Relaxed structures from a DFT study of interstitial He at the intrinsic stacking fault on (111) in AlN (F-43m)

They can include metastable forms, forms that only their symmetry keeps from distorting, and reference structures, such as a clean host or a free molecule. Many lattices were held, and may come from another functional. Learned potentials proposed many of the starting structures, and made any amorphous part.

A periodic cell with the fault and a point defect at one site (132 Al, 1 He and 132 N atoms), relaxed in r2SCAN:
265
Lattice="9.2651 -5.3492 0 0 10.6984 0 0 0 27.6933" pbc="T T T"
Al 4.633 -2.674 0.014
Al 7.721 -2.674 0.014
Al 0 0 0.014
Al 3.089 0 0.014
Al 6.177 0 0.014
Al 1.545 2.675 0.014
Al 4.633 2.675 0.014
Al 7.721 2.675 0.014
Al 0 5.35 0.014
Al 3.089 5.35 0.014
Al 6.177 5.35 0.014
Al 1.544 8.024 0.014
N 4.633 -2.674 1.907
N 7.721 -2.674 1.907
N 0 0 1.907
N 3.089 0 1.908
N 6.177 0 1.907
N 1.544 2.675 1.907
N 4.633 2.675 1.907
N 7.721 2.675 1.907
N 0 5.349 1.907
N 3.089 5.35 1.907
N 6.177 5.349 1.907
N 1.544 8.024 1.907
Al 6.177 -3.566 2.534
Al 1.544 -0.891 2.534
Al 4.633 -0.891 2.534
Al 7.721 -0.891 2.534
Al 0 1.783 2.534
Al 3.089 1.783 2.534
Al 6.177 1.783 2.534
Al 1.544 4.458 2.534
Al 4.633 4.458 2.534
Al 7.721 4.458 2.534
Al 0 7.133 2.534
Al 3.089 7.133 2.534
N 6.177 -3.566 4.428
N 1.544 -0.891 4.428
N 4.633 -0.891 4.428
N 7.721 -0.891 4.427
N 0 1.783 4.428
N 3.088 1.783 4.428
N 6.177 1.783 4.428
N 1.544 4.458 4.428
N 4.633 4.458 4.428
N 7.721 4.458 4.428
N 0 7.133 4.428
N 3.088 7.133 4.428
Al 7.721 -4.457 5.054
Al 3.088 -1.783 5.055
Al 6.177 -1.783 5.055
Al 1.544 0.892 5.055
Al 4.633 0.892 5.055
Al 7.721 0.892 5.054
Al 0 3.566 5.054
Al 3.088 3.567 5.055
Al 6.177 3.566 5.054
Al 1.544 6.241 5.054
Al 4.633 6.241 5.054
Al 0 8.916 5.055
N 7.721 -4.457 6.947
N 3.089 -1.782 6.948
N 6.177 -1.783 6.948
N 1.545 0.892 6.948
N 4.633 0.892 6.948
N 7.721 0.892 6.947
N 0 3.566 6.947
N 3.089 3.566 6.948
N 6.177 3.566 6.947
N 1.544 6.241 6.947
N 4.633 6.241 6.947
N 0 8.916 6.948
Al 4.633 -2.674 7.574
Al 7.721 -2.674 7.573
Al 0 0 7.574
Al 3.089 0 7.575
Al 6.177 0 7.574
Al 1.545 2.675 7.574
Al 4.633 2.675 7.574
Al 7.721 2.675 7.573
Al 0 5.35 7.573
Al 3.089 5.35 7.573
Al 6.177 5.35 7.573
Al 1.544 8.024 7.574
N 4.633 -2.674 9.468
N 7.721 -2.674 9.466
N 0 0 9.468
N 3.089 0 9.47
N 6.177 0 9.468
N 1.545 2.675 9.468
N 4.633 2.675 9.468
N 7.722 2.675 9.466
N 0 5.35 9.466
N 3.089 5.349 9.466
N 6.177 5.35 9.466
N 1.545 8.024 9.468
Al 6.177 -3.566 10.093
Al 1.544 -0.891 10.096
Al 4.633 -0.891 10.096
Al 7.722 -0.891 10.093
Al 0 1.784 10.094
Al 3.089 1.784 10.096
Al 6.178 1.784 10.094
Al 1.544 4.459 10.093
Al 4.633 4.459 10.093
Al 7.721 4.458 10.093
Al 0 7.132 10.093
Al 3.089 7.132 10.094
N 6.178 -3.567 11.987
N 9.263 -3.564 11.986
N 4.635 -0.892 11.991
N 7.723 -0.891 11.987
N 3.089 1.786 11.991
N 6.18 1.785 11.986
N 1.544 4.46 11.987
N 4.634 4.46 11.987
N 7.72 4.458 11.987
N 0 7.131 11.987
N 3.089 7.13 11.986
N 1.543 9.806 11.991
Al 7.722 -4.458 12.616
Al 6.182 -1.785 12.61
Al 1.542 0.894 12.617
Al 4.637 0.894 12.617
Al 7.721 0.891 12.616
Al 0.002 3.567 12.616
Al 3.089 3.572 12.61
Al 6.177 3.567 12.616
Al 9.261 3.564 12.611
Al 1.545 6.242 12.616
Al 4.634 6.242 12.616
Al 3.089 8.912 12.617
N 6.195 -1.793 14.494
N 1.536 0.897 14.495
N 4.643 0.897 14.495
N 7.721 0.888 14.502
N 0.004 3.568 14.502
N 3.089 3.587 14.494
N 6.174 3.568 14.502
N 9.249 3.556 14.494
N 1.542 6.244 14.502
N 4.636 6.244 14.502
N 7.723 6.238 14.502
N 3.089 8.905 14.495
Al 4.665 -0.91 15.105
Al 7.729 -0.892 15.122
Al 0 1.784 15.119
Al 3.089 1.821 15.105
Al 6.178 1.784 15.118
Al 9.262 1.778 15.122
Al 1.543 4.465 15.122
Al 4.636 4.465 15.122
Al 7.715 4.457 15.122
Al 3.089 7.132 15.119
Al 6.182 7.127 15.122
Al 1.513 9.789 15.105
He 3.091 -0.001 15.875
N 6.181 -3.568 17.006
N 9.263 -3.564 17.006
N 4.654 -0.903 17.015
N 7.725 -0.893 17.006
N 3.089 1.807 17.014
N 6.181 1.785 17.006
N 9.263 1.781 17.006
N 1.545 4.462 17.006
N 4.634 4.462 17.006
N 7.719 4.457 17.006
N 3.089 7.129 17.006
N 1.525 9.795 17.014
Al 6.187 -1.788 17.632
Al 1.536 0.897 17.633
Al 4.643 0.897 17.634
Al 7.722 0.89 17.624
Al 0.003 3.567 17.624
Al 3.089 3.576 17.632
Al 6.176 3.567 17.624
Al 9.257 3.561 17.632
Al 1.544 6.242 17.624
Al 4.635 6.242 17.624
Al 7.722 6.239 17.624
Al 3.09 8.905 17.634
N 7.723 -4.459 19.519
N 3.09 -1.784 19.524
N 6.182 -1.785 19.525
N 1.545 0.892 19.523
N 4.635 0.892 19.524
N 7.721 0.891 19.519
N 0.003 3.566 19.519
N 3.09 3.572 19.525
N 6.176 3.566 19.519
N 9.262 3.564 19.525
N 1.545 6.243 19.519
N 4.634 6.243 19.519
Al 4.636 -2.674 20.149
Al 7.726 -2.676 20.148
Al 3.09 0 20.148
Al 6.179 -0.002 20.149
Al 1.547 2.677 20.149
Al 4.633 2.677 20.149
Al 7.719 2.673 20.148
Al 0.001 5.35 20.146
Al 6.178 5.35 20.146
Al 3.09 5.354 20.148
Al 1.543 8.024 20.149
Al 0 10.697 20.149
N 4.634 -2.674 22.042
N 7.724 -2.675 22.042
N 0.001 0 22.042
N 3.089 0 22.041
N 6.178 0 22.042
N 1.546 2.675 22.042
N 4.633 2.675 22.042
N 7.72 2.674 22.041
N 0.001 5.35 22.04
N 6.178 5.35 22.04
N 3.089 5.352 22.041
N 1.545 8.024 22.042
Al 6.179 -3.566 22.668
Al 1.545 -0.891 22.669
Al 4.634 -0.891 22.669
Al 7.722 -0.891 22.668
Al 0.002 1.783 22.669
Al 3.089 1.784 22.669
Al 6.177 1.783 22.669
Al 1.545 4.459 22.668
Al 4.633 4.459 22.668
Al 7.721 4.458 22.668
Al 0 7.133 22.668
Al 3.089 7.134 22.669
N 6.178 -3.566 24.561
N 1.545 -0.891 24.562
N 4.633 -0.891 24.562
N 7.722 -0.891 24.561
N 0.001 1.783 24.562
N 3.089 1.784 24.562
N 6.177 1.784 24.562
N 1.545 4.459 24.561
N 4.633 4.459 24.561
N 7.722 4.458 24.561
N 0.001 7.133 24.561
N 3.089 7.133 24.562
Al 7.722 -4.457 25.188
Al 3.089 -1.782 25.188
Al 6.178 -1.783 25.188
Al 1.545 0.892 25.188
Al 4.633 0.892 25.188
Al 7.722 0.892 25.188
Al 0.001 3.567 25.188
Al 3.089 3.567 25.188
Al 6.177 3.567 25.188
Al 1.545 6.242 25.188
Al 4.634 6.242 25.188
Al 0.001 8.916 25.188
N 7.721 -4.457 27.081
N 3.089 -1.783 27.081
N 6.177 -1.783 27.081
N 1.545 0.892 27.081
N 4.633 0.892 27.081
N 7.721 0.892 27.081
N 0.001 3.566 27.081
N 3.089 3.567 27.081
N 6.177 3.567 27.081
N 1.545 6.241 27.081
N 4.633 6.241 27.081
N 0 8.916 27.081

A periodic cell with the fault and a point defect at one site (132 Al, 1 He and 132 N atoms), relaxed in r2SCAN:
265
Lattice="9.2651 -5.3492 0 0 10.6984 0 0 0 27.6933" pbc="T T T"
Al 7.712 -2.674 0.017
Al 0 0 0.014
Al 3.089 -0.048 -0.001
Al 6.178 0 0.014
Al 9.26 0.008 0.017
Al 1.503 2.699 -0.001
Al 4.674 2.699 -0.001
Al 7.731 2.676 0.017
Al 3.089 5.35 0.014
Al 6.183 5.357 0.017
Al 1.541 8.015 0.017
Al 4.637 8.015 0.017
He 3.089 1.783 0.653
N 7.718 -2.674 1.911
N 0 0 1.911
N 3.089 -0.015 1.922
N 6.178 0 1.912
N 9.264 0.002 1.911
N 1.532 2.682 1.922
N 4.646 2.682 1.922
N 7.724 2.675 1.91
N 3.089 5.35 1.912
N 6.179 5.352 1.91
N 1.544 8.021 1.911
N 4.634 8.021 1.911
Al 6.177 -3.566 2.54
Al 9.262 -3.565 2.542
Al 4.633 -0.895 2.542
Al 7.721 -0.891 2.539
Al 6.18 1.785 2.542
Al 1.542 4.46 2.542
Al 4.636 4.46 2.542
Al 7.722 4.458 2.539
Al 0.001 7.132 2.54
Al 3.089 7.132 2.539
Al 1.545 9.804 2.542
Al 3.089 1.783 2.59
N 6.177 -3.566 4.435
N 1.543 -0.891 4.438
N 4.635 -0.892 4.438
N 7.723 -0.892 4.434
N -0.001 1.781 4.438
N 6.178 1.782 4.438
N 1.545 4.46 4.438
N 4.632 4.46 4.438
N 7.72 4.457 4.434
N 0 7.132 4.435
N 3.089 7.134 4.434
N 3.089 1.783 4.46
Al 3.089 -1.782 5.062
Al 6.179 -1.783 5.063
Al 1.539 0.888 5.07
Al 4.639 0.888 5.07
Al 7.723 0.89 5.062
Al 0.001 3.566 5.062
Al 3.089 3.573 5.07
Al 6.176 3.566 5.062
Al 9.264 3.566 5.062
Al 1.545 6.243 5.063
Al 4.632 6.243 5.062
Al 7.72 6.239 5.062
N 3.089 -1.782 6.956
N 6.178 -1.783 6.957
N 1.543 0.891 6.961
N 4.634 0.891 6.962
N 7.722 0.891 6.956
N 0.001 3.566 6.956
N 3.089 3.568 6.961
N 6.176 3.566 6.956
N 1.545 6.242 6.956
N 4.632 6.242 6.956
N 7.72 6.24 6.956
N -0.001 8.915 6.956
Al 4.633 -2.674 7.583
Al 7.722 -2.675 7.583
Al 3.089 0 7.585
Al 6.179 -0.001 7.585
Al 1.544 2.675 7.585
Al 4.633 2.675 7.585
Al 7.721 2.674 7.583
Al 0.001 5.349 7.583
Al 6.176 5.349 7.583
Al 9.264 5.348 7.585
Al 3.089 5.351 7.585
Al 1.544 8.025 7.583
N 4.633 -2.674 9.477
N 7.721 -2.675 9.477
N -0.001 0 9.479
N 3.088 0 9.479
N 6.178 0 9.479
N 1.544 2.675 9.479
N 4.633 2.675 9.479
N 7.721 2.674 9.477
N 0 5.349 9.477
N 6.176 5.349 9.477
N 3.088 5.35 9.479
N 1.544 8.024 9.477
Al 6.177 -3.566 10.105
Al 1.544 -0.891 10.106
Al 4.633 -0.891 10.106
Al 7.722 -0.892 10.105
Al 0 1.783 10.106
Al 3.088 1.783 10.106
Al 6.177 1.783 10.106
Al 1.544 4.458 10.106
Al 4.632 4.458 10.106
Al 7.72 4.457 10.105
Al 0 7.133 10.105
Al 3.088 7.133 10.105
N 6.176 -3.566 11.998
N 1.544 -0.891 11.999
N 4.632 -0.891 11.999
N 7.721 -0.892 11.999
N -0.001 1.783 11.999
N 3.088 1.783 12
N 6.176 1.783 11.999
N 1.544 4.458 11.999
N 4.632 4.458 11.999
N 7.72 4.458 11.999
N 0 7.132 11.998
N 3.088 7.133 11.999
Al 7.72 -4.458 12.626
Al 3.088 -1.783 12.626
Al 6.177 -1.783 12.626
Al 1.544 0.892 12.626
Al 4.632 0.892 12.626
Al 7.721 0.892 12.626
Al 0 3.566 12.626
Al 3.088 3.566 12.626
Al 6.176 3.566 12.626
Al 1.544 6.241 12.626
Al 4.632 6.241 12.626
Al -0.001 8.915 12.626
N 7.72 -4.458 14.509
N 3.088 -1.783 14.509
N 6.176 -1.783 14.509
N 1.543 0.892 14.509
N 4.632 0.892 14.509
N 7.72 0.892 14.509
N -0.001 3.566 14.509
N 3.088 3.566 14.509
N 6.176 3.566 14.509
N 9.264 3.566 14.509
N 1.543 6.241 14.509
N 4.632 6.241 14.509
Al 6.176 -3.566 15.126
Al 9.264 -3.566 15.126
Al 1.543 -0.892 15.126
Al 4.632 -0.892 15.126
Al 7.72 -0.891 15.126
Al 3.087 1.783 15.126
Al 6.176 1.783 15.126
Al 9.264 1.783 15.126
Al 1.543 4.458 15.126
Al 4.632 4.458 15.126
Al 7.72 4.458 15.126
Al 3.087 7.132 15.126
N 6.176 -3.566 17.01
N 1.543 -0.892 17.009
N 4.632 -0.892 17.009
N 7.72 -0.891 17.01
N -0.001 1.783 17.009
N 3.088 1.783 17.009
N 6.176 1.783 17.01
N 1.543 4.458 17.009
N 4.632 4.458 17.009
N 7.72 4.458 17.01
N -0.001 7.132 17.01
N 3.088 7.132 17.01
Al 7.72 -4.458 17.626
Al 3.088 -1.783 17.626
Al 6.176 -1.783 17.626
Al 1.544 0.892 17.625
Al 4.632 0.892 17.626
Al 7.72 0.892 17.626
Al -0.001 3.566 17.626
Al 3.088 3.566 17.625
Al 6.176 3.566 17.626
Al 1.543 6.241 17.626
Al 4.632 6.241 17.626
Al -0.001 8.915 17.626
N 7.72 -4.457 19.519
N 3.088 -1.783 19.519
N 6.176 -1.783 19.519
N 9.264 -1.783 19.519
N 1.543 0.892 19.518
N 4.631 0.892 19.518
N 7.72 0.892 19.519
N 3.087 3.566 19.518
N 6.176 3.566 19.519
N 1.543 6.241 19.519
N 4.632 6.241 19.519
N -0.001 8.915 19.519
Al 4.632 -2.675 20.146
Al 7.72 -2.674 20.146
Al 0 0 20.145
Al 3.087 0 20.145
Al 6.175 0 20.145
Al 9.264 0 20.146
Al 1.543 2.675 20.145
Al 4.631 2.675 20.145
Al 7.72 2.675 20.146
Al 3.087 5.349 20.145
Al 6.176 5.349 20.146
Al 1.543 8.024 20.146
N 7.72 -2.674 22.039
N 0.001 0.001 22.038
N 3.088 0 22.038
N 6.175 0.001 22.038
N 9.264 0 22.039
N 1.544 2.675 22.038
N 4.632 2.675 22.038
N 7.721 2.675 22.039
N 3.088 5.348 22.038
N 6.177 5.35 22.039
N 1.544 8.023 22.039
N 4.632 8.023 22.039
Al 6.176 -3.566 22.667
Al 1.545 -0.892 22.664
Al 4.631 -0.892 22.664
Al 7.718 -0.89 22.665
Al 0 1.784 22.664
Al 3.088 1.783 22.666
Al 6.176 1.784 22.664
Al 1.543 4.457 22.664
Al 4.633 4.457 22.665
Al 7.723 4.459 22.665
Al 0 7.132 22.667
Al 3.088 7.13 22.665
N 6.177 -3.566 24.561
N 9.264 -3.563 24.557
N 1.546 -0.894 24.557
N 4.63 -0.894 24.557
N 7.715 -0.888 24.558
N 3.088 1.783 24.559
N 6.178 1.786 24.557
N 1.541 4.457 24.557
N 4.636 4.457 24.557
N 7.727 4.461 24.558
N 0 7.132 24.561
N 3.088 7.126 24.558
Al 7.723 -4.455 25.187
Al 6.174 -1.783 25.187
Al 9.259 -1.779 25.179
Al 1.542 0.89 25.185
Al 4.635 0.89 25.185
Al 7.719 0.894 25.187
Al 3.088 3.569 25.185
Al 6.183 3.57 25.179
Al 1.543 6.238 25.187
Al 4.634 6.238 25.187
Al 0.003 8.916 25.187
Al 3.088 8.908 25.179
N 7.723 -4.453 27.081
N 6.173 -1.784 27.082
N 9.244 -1.77 27.073
N 1.533 0.885 27.071
N 4.645 0.885 27.071
N 7.72 0.896 27.081
N 3.088 3.58 27.071
N 6.199 3.579 27.073
N 1.541 6.238 27.081
N 4.636 6.238 27.081
N 0.005 8.914 27.081
N 3.089 8.89 27.073

A periodic cell with the fault and a point defect at one site (132 Al, 1 He and 132 N atoms), relaxed in r2SCAN:
265
Lattice="9.2651 -5.3492 0 0 10.6984 0 0 0 27.6933" pbc="T T T"
Al 4.635 -2.677 0.017
Al 7.719 -2.673 0.015
Al 6.18 0 0.017
Al 9.263 0.005 0.017
Al 4.634 2.676 0.015
Al 7.717 2.672 0.018
Al 6.172 5.349 0.017
Al 9.243 5.337 -0.002
Al 3.089 5.354 0.017
Al 1.544 8.022 0.015
He 1.544 0.894 1.278
N 7.716 -2.671 1.911
N 3.14 -0.029 1.934
N 6.188 -0.002 1.911
N 9.262 0.012 1.912
N 1.545 2.736 1.933
N 4.638 2.679 1.911
N 7.713 2.668 1.912
N 6.165 5.347 1.912
N 9.213 5.321 1.934
N 3.091 5.362 1.912
N 1.544 8.018 1.912
N 4.642 8.017 1.912
Al 7.727 -0.887 2.541
Al 6.176 1.778 2.541
Al 9.259 1.788 2.541
Al 4.625 4.462 2.54
Al 3.095 7.138 2.54
Al 6.178 7.126 2.541
Al 9.246 -3.552 2.559
Al 4.66 -0.906 2.551
Al 3.108 1.795 2.558
Al 7.693 4.443 2.552
Al 1.544 4.491 2.551
Al 1.544 9.785 2.559
N 9.263 -3.564 4.447
N 4.642 -0.897 4.445
N 7.724 -0.892 4.436
N 3.09 1.785 4.446
N 6.174 1.78 4.436
N 9.263 1.787 4.436
N 1.544 4.47 4.446
N 4.628 4.457 4.436
N 7.711 4.453 4.446
N 3.09 7.136 4.436
N 6.179 7.129 4.436
N 1.544 9.805 4.446
Al 3.094 -1.782 5.067
Al 6.183 -1.787 5.068
Al 1.544 0.892 5.067
Al 4.635 0.887 5.068
Al 7.721 0.892 5.063
Al 0.003 3.571 5.068
Al 3.085 3.571 5.067
Al 6.169 3.562 5.068
Al 9.26 3.567 5.068
Al 1.544 6.25 5.068
Al 4.632 6.241 5.063
Al 7.719 6.237 5.068
N 7.721 -4.458 6.96
N 3.09 -1.782 6.96
N 6.18 -1.784 6.96
N 1.544 0.892 6.96
N 4.633 0.891 6.96
N 7.721 0.892 6.957
N 0.001 3.568 6.961
N 3.088 3.568 6.96
N 6.174 3.565 6.96
N 9.264 3.567 6.961
N 1.544 6.245 6.96
N 4.633 6.241 6.957
Al 4.634 -2.675 7.585
Al 7.723 -2.675 7.587
Al 0 0 7.587
Al 3.089 0 7.587
Al 6.178 -0.001 7.585
Al 1.544 2.675 7.587
Al 4.631 2.674 7.587
Al 7.72 2.675 7.586
Al 6.176 5.349 7.585
Al 0 5.351 7.585
Al 3.088 5.351 7.585
Al 1.544 8.026 7.587
N 4.633 -2.675 9.479
N 7.722 -2.674 9.48
N 0 0.001 9.481
N 3.089 0.001 9.48
N 6.177 0 9.479
N 1.544 2.675 9.48
N 4.632 2.675 9.481
N 7.721 2.675 9.48
N 3.088 5.35 9.479
N 6.177 5.349 9.479
N 0 5.35 9.479
N 1.544 8.025 9.48
Al 6.177 -3.566 10.107
Al 1.545 -0.891 10.107
Al 4.633 -0.891 10.107
Al 7.721 -0.891 10.106
Al 0.001 1.784 10.108
Al 3.088 1.783 10.108
Al 6.177 1.783 10.107
Al 1.544 4.459 10.107
Al 4.633 4.458 10.107
Al 7.721 4.458 10.107
Al 0 7.133 10.107
Al 3.089 7.133 10.107
N 6.177 -3.566 12
N 1.544 -0.891 12
N 4.633 -0.891 12
N 7.721 -0.891 11.999
N 0 1.784 12.001
N 3.089 1.784 12.001
N 6.177 1.784 12
N 1.544 4.458 12
N 4.633 4.458 12
N 7.721 4.458 12
N 0 7.133 12
N 3.088 7.133 12
Al 7.721 -4.457 12.627
Al 3.088 -1.782 12.627
Al 6.177 -1.783 12.627
Al 1.544 0.892 12.627
Al 4.633 0.892 12.627
Al 7.721 0.892 12.626
Al 0 3.567 12.627
Al 3.089 3.567 12.627
Al 6.176 3.567 12.627
Al 1.544 6.242 12.627
Al 4.633 6.241 12.626
Al 0 8.916 12.627
N 7.721 -4.457 14.51
N 3.089 -1.783 14.509
N 6.177 -1.783 14.509
N 1.544 0.892 14.509
N 4.633 0.892 14.509
N 7.721 0.892 14.509
N 0 3.567 14.509
N 3.089 3.567 14.509
N 6.177 3.567 14.509
N 1.544 6.241 14.509
N 4.633 6.241 14.509
N 0 8.916 14.509
Al 6.177 -3.566 15.126
Al 1.544 -0.891 15.125
Al 4.633 -0.891 15.126
Al 7.721 -0.891 15.126
Al 0 1.784 15.125
Al 3.089 1.784 15.126
Al 6.177 1.784 15.126
Al 1.544 4.458 15.126
Al 4.633 4.458 15.126
Al 7.721 4.458 15.126
Al 0 7.133 15.126
Al 3.089 7.133 15.126
N 6.176 -3.566 17.009
N 1.544 -0.892 17.008
N 4.632 -0.891 17.008
N 7.721 -0.891 17.009
N 0 1.783 17.008
N 3.089 1.783 17.008
N 6.177 1.784 17.009
N 1.544 4.458 17.009
N 4.633 4.458 17.009
N 7.721 4.458 17.009
N 0 7.132 17.009
N 3.088 7.132 17.009
Al 7.721 -4.457 17.624
Al 3.088 -1.783 17.624
Al 6.176 -1.782 17.625
Al 1.544 0.892 17.623
Al 4.633 0.892 17.624
Al 7.721 0.892 17.626
Al 0 3.566 17.624
Al 3.089 3.566 17.624
Al 6.177 3.567 17.625
Al 1.544 6.24 17.625
Al 4.632 6.241 17.626
Al 0 8.915 17.624
N 7.72 -4.457 19.516
N 3.088 -1.783 19.517
N 6.175 -1.782 19.517
N 1.544 0.892 19.516
N 4.633 0.893 19.516
N 7.721 0.892 19.519
N -0.001 3.567 19.517
N 3.089 3.566 19.516
N 6.178 3.567 19.517
N 1.544 6.239 19.518
N 4.632 6.241 19.519
N 0.001 8.915 19.516
Al 4.632 -2.674 20.145
Al 7.719 -2.673 20.142
Al 0 0 20.141
Al 3.089 0 20.141
Al 6.176 0.001 20.144
Al 1.544 2.675 20.14
Al 4.634 2.676 20.142
Al 7.722 2.675 20.144
Al 0 5.349 20.145
Al 3.088 5.349 20.145
Al 6.177 5.35 20.145
Al 1.544 8.022 20.142
N 4.631 -2.674 22.038
N 7.718 -2.672 22.034
N 0 0.001 22.033
N 3.089 0 22.033
N 6.176 0.002 22.038
N 1.544 2.675 22.032
N 4.636 2.677 22.034
N 7.722 2.676 22.038
N -0.001 5.348 22.039
N 3.089 5.348 22.038
N 6.178 5.351 22.038
N 1.544 8.02 22.034
Al 6.176 -3.564 22.664
Al 9.262 -3.564 22.654
Al 4.632 -0.89 22.664
Al 7.719 -0.891 22.664
Al 3.091 1.785 22.654
Al 6.178 1.785 22.664
Al 1.544 4.456 22.664
Al 4.634 4.458 22.664
Al 7.722 4.459 22.664
Al 0.001 7.131 22.665
Al 3.088 7.131 22.665
Al 1.544 9.804 22.654
N 9.259 -3.562 24.544
N 3.094 1.787 24.544
N 1.544 9.8 24.544
N 6.175 -3.564 24.558
N 4.63 -0.89 24.559
N 7.718 -0.89 24.558
N 6.179 1.786 24.558
N 1.544 4.456 24.559
N 4.636 4.46 24.558
N 7.723 4.459 24.559
N 0.001 7.13 24.559
N 3.087 7.13 24.559
Al 1.544 0.892 25.149
Al 7.72 -4.454 25.181
Al 6.174 -1.781 25.186
Al 9.262 -1.783 25.181
Al 4.634 0.895 25.181
Al 7.721 0.892 25.186
Al 3.092 3.566 25.181
Al 6.179 3.568 25.187
Al 1.544 6.239 25.187
Al 4.633 6.242 25.186
Al 0.002 8.913 25.182
Al 3.086 8.914 25.181
N 1.543 0.892 27.014
N 6.175 -1.782 27.081
N 9.258 -1.776 27.077
N 4.64 0.894 27.076
N 7.72 0.892 27.08
N 3.095 3.573 27.076
N 6.178 3.567 27.082
N 9.263 3.558 27.077
N 1.543 6.24 27.082
N 4.632 6.241 27.08
N 7.712 6.244 27.077
N 3.09 8.907 27.077
Al 3.109 -0.012 27.69
Al 1.544 2.7 27.69
